Relaxed structures: Im-3m W(100) on P4/mbm KAlF4(001)

5 cells of W(100) on 2 of KAlF4(001), with [012] along [110]; the film is strained by −0.3% and −0.3% in the plane and +0.3% along its normal. The learned potential PET-MAD placed the film on the substrate, for up to three pairs of terminations. DFT then relaxed up to 6 Å on each side of the interface, with the rest of the substrate held and the rest of the film rigid, and the same atoms of each slab alone.

The interface (Al12F48K12W40), relaxed in r2SCAN+rVV10:
112
Lattice="4.9816 4.9816 0 -4.9816 4.9816 0 0 0 44.8" pbc="T T F"
K -0.01 2.484 6.89
K -0.01 7.466 6.89
F -2.5 2.501 7.545
F 2.482 2.501 7.545
F -0.022 4.974 7.545
F 4.96 4.974 7.545
F -0.959 1.542 9.315
Al 2.48 2.493 9.317
F 0.935 3.437 9.317
F -1.54 4.021 9.336
F 3.441 4.021 9.336
Al -0.011 4.981 9.317
Al 4.971 4.981 9.317
F -3.464 5.946 9.314
F 1.517 5.946 9.314
F -0.959 6.524 9.315
Al 2.48 7.474 9.317
F 0.935 8.418 9.317
F -0.003 0.007 11.088
F 2.476 2.484 11.088
F -0.003 4.989 11.088
F 2.476 7.465 11.088
K 0 2.491 12.398
K -2.491 4.982 12.398
K 2.491 4.982 12.398
K 0 7.472 12.398
F 0 0 13.692
F -2.491 2.491 13.692
F 2.491 2.491 13.692
F 0 4.982 13.692
Al 0 0 15.46
F -0.945 1.546 15.46
Al -2.491 2.491 15.46
Al 2.491 2.491 15.46
F 0.945 3.436 15.46
F -1.546 4.037 15.46
F 3.436 4.037 15.46
Al 0 4.982 15.46
F -3.436 5.926 15.46
F 1.546 5.926 15.46
F -0.945 6.527 15.46
F 0.945 8.417 15.46
F 0 0 17.229
F -2.491 2.491 17.229
F 2.491 2.491 17.229
F 0 4.982 17.229
K 0 2.491 18.522
K -2.491 4.982 18.522
K 2.491 4.982 18.522
K 0 7.472 18.522
F -2.565 2.583 19.831
F 2.366 2.59 19.829
F -4.883 4.895 19.831
F 0.105 4.873 19.829
F -0.933 6.55 21.349
F -0.925 1.557 21.416
Al -2.452 2.519 21.596
F -1.514 4.066 21.582
F 3.469 4.057 21.568
Al -4.952 5.005 21.595
Al 0.02 5.023 21.587
F -3.411 5.953 21.591
F 1.572 5.964 21.574
Al -2.465 7.494 21.587
F 1.005 8.469 21.749
F 1.005 3.507 21.78
F -0.071 5.176 23.341
F -2.318 7.408 23.344
F -0.044 0.129 23.362
F -2.324 2.453 23.361
K 2.439 4.932 23.878
K -2.537 4.94 23.981
W 1.28 2.228 27.093
W -1.814 2.749 27.104
W 1.909 5.049 27.143
W -0.666 6.152 27.096
W -0.004 8.992 27.13
W -2.871 5.018 28.48
W -0.846 1.002 28.588
W 0.082 3.994 28.578
W 1.142 7.056 28.616
W -1.841 8.017 28.604
W 1.132 2.015 30.187
W -1.855 3.026 30.203
W 2.101 5.01 30.2
W -0.885 6.016 30.186
W 0.148 9.002 30.224
W -0.863 1.034 31.764
W 0.123 4.011 31.759
W -2.855 5.014 31.76
W 1.118 7.017 31.764
W -1.861 8.009 31.763
W 1.127 2.025 33.368
W -1.862 3.021 33.368
W 2.123 5.014 33.368
W -0.865 6.01 33.368
W 0.131 8.999 33.368
W -0.865 1.029 34.915
W 0.131 4.018 34.915
W -2.858 5.015 34.915
W 1.127 7.007 34.915
W -1.862 8.004 34.915
W 1.129 2.026 36.566
W -1.86 3.023 36.566
W 2.125 5.015 36.566
W -0.864 6.012 36.566
W 0.132 9.001 36.566
W -0.859 1.03 37.969
W 0.138 4.019 37.969
W -2.851 5.015 37.969
W 1.134 7.008 37.969
W -1.855 8.004 37.969

The strained slab of Im-3m W(100) alone (W40), relaxed in r2SCAN+rVV10:
40
Lattice="4.9816 4.9816 0 -4.9816 4.9816 0 0 0 24" pbc="T T F"
W 1.3 1.841 6.543
W 0.006 9.225 6.544
W -1.912 3.008 6.605
W 2.156 4.785 6.552
W -0.869 6.218 6.561
W -0.896 1.075 8.03
W 0.112 4.02 7.969
W -2.826 4.982 8.037
W 1.139 7.012 7.994
W -1.851 8.004 8.075
W 1.133 2.032 9.639
W 0.129 9.011 9.646
W -1.861 3.026 9.676
W 2.116 5.023 9.653
W -0.86 6.005 9.662
W -0.874 1.036 11.21
W 0.13 4.019 11.209
W -2.847 5.021 11.212
W 1.13 7.018 11.213
W -1.859 8.009 11.216
W 1.127 2.03 12.821
W -1.861 3.026 12.821
W 2.124 5.019 12.821
W -0.865 6.015 12.821
W 0.131 9.004 12.821
W -0.865 1.034 14.368
W 0.131 4.023 14.368
W -2.858 5.019 14.368
W 1.128 7.012 14.368
W -1.861 8.008 14.368
W 1.129 2.031 16.019
W -1.86 3.028 16.019
W 2.125 5.02 16.019
W -0.864 6.016 16.019
W 0.133 9.005 16.019
W -0.858 1.034 17.422
W 0.138 4.024 17.422
W -2.851 5.02 17.422
W 1.134 7.012 17.422
W -1.855 8.009 17.422
